Relaxed surfaces of Mg4AlRh3Pt (I4mm)

Miller indices refer to the conventional cell with roughly a = 3.1 Å, c = 28.5 Å. A slab's termination, or an adsorbate's site, needn't be the most stable one. Unless it was free, the lattice is the bulk crystal's, which may come from another functional.

A (001) slab (1 Al, 4 Mg, 1 Pt and 3 Rh atoms), relaxed in RPBE with the first 6 atoms held:
9
Lattice="3.1154 0 0 0 3.1154 0 0 0 26.8814" pbc="T T F"
Mg 0 0 5.956
Rh 1.558 1.558 7.487
Al 0 0 8.962
Rh 1.558 1.558 10.391
Mg 0 0 12.031
Pt 1.558 1.558 13.681
Mg 0 0 15.348
Rh 1.558 1.558 16.964
Mg 0 0 18.418

A (001) slab with H added as an adsorbate (4 Al, 1 H, 16 Mg, 4 Pt and 12 Rh atoms), relaxed in RPBE with the first 24 atoms held:
37
Lattice="6.2308 0 0 0 6.2308 0 0 0 26.8814" pbc="T T F"
Mg 0 0 5.956
Mg 3.115 0 5.956
Mg 0 3.115 5.956
Mg 3.115 3.115 5.956
Rh 1.558 1.558 7.487
Rh 4.673 1.558 7.487
Rh 1.558 4.673 7.487
Rh 4.673 4.673 7.487
Al 0 0 8.962
Al 3.115 0 8.962
Al 0 3.115 8.962
Al 3.115 3.115 8.962
Rh 1.558 1.558 10.391
Rh 4.673 1.558 10.391
Rh 1.558 4.673 10.391
Rh 4.673 4.673 10.391
Mg 0 0 12.031
Mg 3.115 0 12.031
Mg 0 3.115 12.031
Mg 3.115 3.115 12.031
Pt 1.558 1.558 13.681
Pt 4.673 1.558 13.681
Pt 1.558 4.673 13.681
Pt 4.673 4.673 13.681
Mg 0.001 0.001 15.336
Mg 3.114 0.001 15.336
Mg 0.001 3.114 15.336
Mg 3.114 3.114 15.336
Rh 4.673 1.558 16.935
Rh 1.558 4.673 16.935
Rh 4.673 4.673 16.91
Rh 1.558 1.558 17.022
Mg 3.153 3.153 18.381
Mg 6.194 3.153 18.382
Mg 3.153 6.193 18.381
Mg 6.194 6.193 18.382
H 1.56 1.558 18.696

A (001) slab with H added as an adsorbate (4 Al, 1 H, 16 Mg, 4 Pt and 12 Rh atoms), relaxed in RPBE with the first 24 atoms held:
37
Lattice="6.2308 0 0 0 6.2308 0 0 0 26.8814" pbc="T T F"
Mg 0 0 5.953
Mg 3.115 0 5.953
Mg 0 3.115 5.953
Mg 3.115 3.115 5.953
Rh 1.558 1.558 7.407
Rh 4.673 1.558 7.407
Rh 1.558 4.673 7.407
Rh 4.673 4.673 7.407
Mg 0 0 9.022
Mg 3.115 0 9.022
Mg 0 3.115 9.022
Mg 3.115 3.115 9.022
Pt 1.558 1.558 10.7
Pt 4.673 1.558 10.7
Pt 1.558 4.673 10.7
Pt 4.673 4.673 10.7
Mg 0 0 12.351
Mg 3.115 0 12.351
Mg 0 3.115 12.351
Mg 3.115 3.115 12.351
Rh 1.558 1.558 13.991
Rh 4.673 1.558 13.991
Rh 1.558 4.673 13.991
Rh 4.673 4.673 13.991
Al 3.117 3.117 15.386
Al 6.229 3.117 15.386
Al 3.117 6.229 15.386
Al 6.229 6.229 15.386
Rh 1.557 1.558 16.942
Rh 4.673 1.558 16.875
Rh 1.558 4.673 16.875
Rh 4.673 4.673 16.864
Mg 3.153 3.152 18.398
Mg 6.193 3.153 18.398
Mg 3.153 6.194 18.398
Mg 6.193 6.194 18.398
H 1.557 1.558 18.647

A (001) slab with CO added as an adsorbate (4 Al, 1 C, 16 Mg, 1 O, 4 Pt and 12 Rh atoms), relaxed in RPBE with the first 24 atoms held:
38
Lattice="6.2308 0 0 0 6.2308 0 0 0 26.8814" pbc="T T F"
Mg 0 0 5.953
Mg 3.115 0 5.953
Mg 0 3.115 5.953
Mg 3.115 3.115 5.953
Rh 1.558 1.558 7.407
Rh 4.673 1.558 7.407
Rh 1.558 4.673 7.407
Rh 4.673 4.673 7.407
Mg 0 0 9.022
Mg 3.115 0 9.022
Mg 0 3.115 9.022
Mg 3.115 3.115 9.022
Pt 1.558 1.558 10.7
Pt 4.673 1.558 10.7
Pt 1.558 4.673 10.7
Pt 4.673 4.673 10.7
Mg 0 0 12.351
Mg 3.115 0 12.351
Mg 0 3.115 12.351
Mg 3.115 3.115 12.351
Rh 1.558 1.558 13.991
Rh 4.673 1.558 13.991
Rh 1.558 4.673 13.991
Rh 4.673 4.673 13.991
Al 0 0 15.41
Al 3.115 0 15.417
Al 0 3.115 15.421
Al 3.115 3.115 15.41
Rh 1.551 1.565 16.886
Rh 4.68 1.565 16.886
Rh 1.551 4.666 16.886
Rh 4.68 4.666 16.886
Mg 0 0 18.42
Mg 3.115 0 18.408
Mg 3.115 3.115 18.42
Mg 0 3.115 18.504
C 0 3.105 20.799
O -0.001 3.097 21.953

A (001) slab with CO added as an adsorbate (4 Al, 1 C, 16 Mg, 1 O, 4 Pt and 12 Rh atoms), relaxed in RPBE with the first 24 atoms held:
38
Lattice="6.2308 0 0 0 6.2308 0 0 0 26.8814" pbc="T T F"
Mg 0 0 5.956
Mg 3.115 0 5.956
Mg 0 3.115 5.956
Mg 3.115 3.115 5.956
Rh 1.558 1.558 7.487
Rh 4.673 1.558 7.487
Rh 1.558 4.673 7.487
Rh 4.673 4.673 7.487
Al 0 0 8.962
Al 3.115 0 8.962
Al 0 3.115 8.962
Al 3.115 3.115 8.962
Rh 1.558 1.558 10.391
Rh 4.673 1.558 10.391
Rh 1.558 4.673 10.391
Rh 4.673 4.673 10.391
Mg 0 0 12.031
Mg 3.115 0 12.031
Mg 0 3.115 12.031
Mg 3.115 3.115 12.031
Pt 1.558 1.558 13.681
Pt 4.673 1.558 13.681
Pt 1.558 4.673 13.681
Pt 4.673 4.673 13.681
Mg 0.016 0.016 15.338
Mg 3.1 0.016 15.338
Mg 0.016 3.1 15.338
Mg 3.1 3.1 15.338
Rh 4.673 1.558 16.932
Rh 1.558 4.673 16.932
Rh 4.673 4.673 16.855
Rh 1.558 1.558 17.359
Mg 3.225 3.225 18.41
Mg 6.121 3.225 18.41
Mg 3.225 6.121 18.41
Mg 6.121 6.121 18.41
C 1.558 1.558 19.237
O 1.558 1.558 20.448
